Relaxed crystal structures

BaIn2Te4 (Cccm), relaxed in r2SCAN:
{"group": "Cccm", "cell": {"a": 7.229, "b": 12.247, "c": 12.349}, "sites": [["Ba", "4a", 0, 0, 0.25], ["In", "8l", 0.0018, 0.2624, 0], ["Te", "8k", 0.25, 0.25, 0.176], ["Te", "8l", 0.7689, 0.0744, 0]]}

CsIn5Te8 (I-4m2), relaxed in r2SCAN:
{"group": "I-4m2", "cell": {"a": 13.493, "c": 6.037}, "sites": [["Cs", "2a", 0, 0, 0], ["In", "2c", 0, 0.5, 0.25], ["In", "8h", 0.3283, 0.8283, 0.25], ["Te", "8g", 0.3437, 0.3437, 0], ["Te", "8i", 0.3174, 0, 0.9753]]}

BaIn2Po4 (Cccm), relaxed in r2SCAN:
{"group": "Cccm", "cell": {"a": 7.35, "b": 12.529, "c": 12.609}, "sites": [["Ba", "4a", 0, 0, 0.25], ["In", "8l", 0.0014, 0.259, 0], ["Po", "8k", 0.25, 0.25, 0.1804], ["Po", "8l", 0.7644, 0.0699, 0]]}

BaIn2Po4 (I422), relaxed in r2SCAN:
{"group": "I422", "cell": {"a": 8.874, "c": 7.297}, "sites": [["Ba", "2a", 0, 0, 0], ["In", "4c", 0, 0.5, 0], ["Po", "8j", 0.1816, 0.6816, 0.25]]}

RaIn2Po4 (I422), relaxed in r2SCAN:
{"group": "I422", "cell": {"a": 9.044, "c": 7.311}, "sites": [["Ra", "2a", 0, 0, 0], ["In", "4c", 0, 0.5, 0], ["Po", "8j", 0.1779, 0.6779, 0.25]]}

CsIn5Te8 (I-4), relaxed in r2SCAN:
{"group": "I-4", "cell": {"a": 8.792, "c": 17.282}, "sites": [["Cs", "2b", 0, 0, 0.5], ["In", "2c", 0, 0.5, 0.25], ["In", "8g", 0.1054, 0.1803, 0.0775], ["Te", "8g", 0.1302, 0.2151, 0.9116], ["Te", "8g", 0.2509, 0.3825, 0.1705]]}

RaIn2Po4 (P4/nbm), relaxed in r2SCAN:
{"group": "P4/nbm", "origin": 1, "cell": {"a": 9.036, "c": 7.333}, "sites": [["Ra", "2a", 0, 0, 0], ["In", "2c", 0, 0.5, 0], ["In", "2d", 0, 0.5, 0.5], ["Po", "8m", 0.1778, 0.6778, 0.2509]]}

RaIn2Po4 (Fddd), relaxed in r2SCAN:
{"group": "Fddd", "origin": 2, "cell": {"a": 25.749, "b": 25.302, "c": 15.015}, "sites": [["Ra", "8a", 0.125, 0.125, 0.125], ["Ra", "8b", 0.125, 0.125, 0.625], ["Ra", "16e", 0.8732, 0.125, 0.125], ["In", "32h", -0.0005, 0.9905, 0.1233], ["In", "32h", -0.0005, 0.0554, 0.4192], ["Po", "32h", 0.0874, -0.0004, 0.0014], ["Po", "32h", 0.0878, 0.0003, 0.4984], ["Po", "32h", -0.0014, 0.086, 0.2345], ["Po", "32h", -0.0011, 0.9091, 0.2571]]}
